Relaxed structures: Fd-3m TiW(110) [bcc (110)] on F-43m BN(110)

1 cell of TiW(110) on 3 of BN(110), with [1-10] along [1-1-2]; the film is strained by −1.4% and −1.4% in the plane and +1.6% along its normal. The learned potential PET-MAD placed the film on the substrate, for up to three pairs of terminations. DFT then relaxed up to 6 Å on each side of the interface, with the rest of the substrate held and the rest of the film rigid, and the same atoms of each slab alone.

The interface (33 B, 33 N, 12 Ti and 12 W atoms), relaxed in r2SCAN+rVV10:
90
Lattice="2.5531 3.6106 0 -5.1061 3.6106 0 0 0 40.32" pbc="T T F"
N -3.83 2.765 7.153
N -1.277 2.765 7.153
N 1.276 2.765 7.153
B -2.554 3.421 7.372
B 0 3.421 7.372
B -2.554 7.031 7.372
N 0 0.923 8.394
B -1.277 1.801 8.376
N -2.553 4.534 8.394
N 0 4.534 8.394
B -3.83 5.412 8.376
B -1.277 5.412 8.376
N -1.277 2.706 9.701
N 1.276 2.706 9.701
B -2.553 3.607 9.717
B 0 3.607 9.717
N -1.277 6.317 9.701
B -2.553 7.217 9.717
N 0 0.903 10.97
B -1.276 1.805 10.97
B 1.277 1.805 10.97
N -2.553 4.513 10.97
N 0 4.513 10.97
B -1.276 5.416 10.97
B 0 0 12.246
N -3.83 2.708 12.246
N -1.276 2.708 12.246
N 1.276 2.708 12.246
B -2.553 3.611 12.246
B 0 3.611 12.246
N 0 0.903 13.523
B -1.276 1.805 13.523
B 1.277 1.805 13.523
N -2.553 4.513 13.523
N 0 4.513 13.523
B -1.276 5.416 13.523
B 0 0 14.799
N -3.83 2.708 14.799
N -1.276 2.708 14.799
N 1.276 2.708 14.799
B -2.553 3.611 14.799
B 0 3.611 14.799
N 0 0.903 16.076
B -1.276 1.805 16.076
B 1.277 1.805 16.076
N -2.553 4.513 16.076
N 0 4.513 16.076
B -1.276 5.416 16.076
B -5.099 3.612 17.347
B -0.003 3.607 17.348
N -1.276 6.317 17.337
N -1.279 2.706 17.354
N 1.28 2.713 17.361
B -2.556 3.607 17.351
N 0.009 0.922 18.627
B -1.278 1.783 18.635
N -2.553 4.53 18.647
N -0.006 4.512 18.628
B -3.824 5.419 18.639
B -1.278 5.406 18.618
N -3.829 2.727 19.807
B -0.024 3.554 19.843
N -1.272 2.696 19.869
N 1.285 2.761 19.943
B -2.549 3.546 19.866
B -5.076 3.589 19.863
W 1.29 4.255 21.733
Ti -3.802 5.161 21.755
Ti -1.255 6.034 21.751
W -1.313 3.366 21.918
W -2.601 6.989 24.035
Ti -0.016 2.469 24.061
W -2.6 4.288 24.095
Ti -0.007 5.17 24.052
W -1.313 3.38 26.327
W 1.239 4.286 26.329
Ti -3.871 5.191 26.315
Ti -1.323 6.092 26.312
Ti -0.044 2.483 28.606
W -2.597 4.288 28.606
Ti -0.044 5.191 28.606
W -2.597 6.996 28.606
W -1.312 3.38 30.891
W 1.224 4.295 30.892
Ti -3.878 5.196 30.851
Ti -1.314 6.092 30.85
W -2.602 4.288 32.979
W -2.598 6.996 32.982
Ti -0.031 2.474 33.177
Ti -0.061 5.203 33.173

The strained slab of Fd-3m TiW(110) [bcc (110)] alone (12 Ti and 12 W atoms), relaxed in r2SCAN+rVV10:
24
Lattice="2.5531 3.6106 0 -5.1061 3.6106 0 0 0 25.6" pbc="T T F"
Ti -3.896 5.257 7.055
Ti -1.263 6.104 7.055
W -1.274 3.403 7.286
W 1.222 4.346 7.285
Ti -0.024 2.52 9.413
W -2.588 4.333 9.376
Ti -0.028 5.231 9.412
W -2.571 7.029 9.376
Ti -3.844 5.221 11.633
Ti -1.315 6.14 11.633
W -1.31 3.429 11.668
W 1.257 4.321 11.668
Ti -0.026 2.521 13.935
W -2.579 4.327 13.935
Ti -0.026 5.229 13.935
W -2.579 7.035 13.935
W -1.294 3.418 16.22
W 1.241 4.334 16.221
Ti -3.86 5.234 16.179
Ti -1.297 6.13 16.179
W -2.585 4.327 18.308
W -2.581 7.035 18.311
Ti -0.014 2.513 18.506
Ti -0.044 5.241 18.501
